Relaxed structures from a DFT study of rutile TiO2 with 2 Ga for Ti and 1 O vacancy in 8 formula units; lowest arrangement found, (110) film clamped to the lattice of MoO2

They can include metastable forms, forms that only their symmetry keeps from distorting, and reference structures, such as a clean host or a free molecule. Many lattices were held, and may come from another functional. Learned potentials proposed many of the starting structures, and made any amorphous part.

A crystal, started in the rutile structure (2 Ga, 15 O and 6 Ti atoms), relaxed in PBEsol while clamped as a (110) film:
23
Lattice="4.7783 4.799 0.0703 4.7624 -4.7659 -0.002 -4.7786 -0.0271 -5.5817" pbc="T T T"
O 3.147 -1.622 -5.51
O -1.5 -1.5 -5.542
Ga 4.457 -0.271 -5.493
Ti -0.151 -0.129 -5.515
O 1.417 1.454 -5.519
O 0.912 -0.948 -4.154
Ti 2.153 2.467 -4.223
O -0.924 0.883 -4.132
O 3.807 0.93 -4.148
O 0.878 3.829 -4.111
Ga 2.593 -2.389 -3.979
O 1.436 -3.313 -2.826
Ti 4.716 0.206 -2.753
O 3.306 3.37 -2.759
Ti 0.217 0.008 -2.733
O 1.468 1.474 -2.676
O 3.36 -1.393 -2.609
Ti 2.395 2.622 -1.508
O 3.8 -3.872 -1.372
Ti 2.492 -2.538 -1.411
O 0.886 -0.931 -1.328
O 5.694 -0.914 -1.331
O 3.791 0.955 -1.314

A crystal, started in the rutile structure (2 Ga, 15 O and 6 Ti atoms), relaxed in r2SCAN+rVV10 while clamped as a (110) film:
23
Lattice="4.7396 4.7603 0.0608 4.7708 -4.7712 -0.0004 -4.7652 -0.0049 -5.5923" pbc="T T T"
O -1.483 -1.484 -5.558
O 3.146 -1.639 -5.524
Ga 4.455 -0.294 -5.508
Ti -0.138 -0.077 -5.523
O 1.401 1.435 -5.539
O 0.914 -0.958 -4.163
O 3.801 0.907 -4.17
Ti 2.137 2.461 -4.235
O -0.936 0.891 -4.143
O 0.864 3.817 -4.136
Ga 2.553 -2.38 -3.997
O 1.45 -3.316 -2.82
Ti 4.685 0.174 -2.765
O 3.276 3.345 -2.768
Ti 0.206 -0.02 -2.735
O 1.449 1.458 -2.698
O 3.356 -1.41 -2.638
Ti 2.352 2.607 -1.509
O 3.822 -3.879 -1.36
Ti 2.524 -2.549 -1.407
O 0.892 -0.93 -1.327
O 5.679 -0.941 -1.338
O 3.769 0.935 -1.325

A crystal, started in the rutile structure (2 Ga, 15 O and 6 Ti atoms), relaxed in LDA while clamped as a (110) film:
23
Lattice="4.7039 4.7293 0.0643 4.7367 -4.7367 0 -4.7296 -0.0056 -5.5489" pbc="T T T"
O 3.121 -1.619 -5.475
O -1.471 -1.471 -5.514
Ga 4.421 -0.28 -5.463
Ti -0.119 -0.089 -5.485
O 1.383 1.422 -5.49
Ti 2.133 2.436 -4.198
O 0.91 -0.949 -4.13
O -0.922 0.883 -4.104
O 3.753 0.912 -4.131
O 0.854 3.79 -4.095
Ga 2.564 -2.377 -3.957
O 1.431 -3.29 -2.802
O 3.261 3.326 -2.751
Ti 0.194 -0.014 -2.715
Ti 4.648 0.171 -2.742
O 1.439 1.447 -2.669
O 3.337 -1.388 -2.603
Ti 2.35 2.578 -1.499
O 3.781 -3.848 -1.357
Ti 2.476 -2.515 -1.397
O 0.888 -0.937 -1.318
O 5.643 -0.928 -1.33
O 3.738 0.936 -1.308
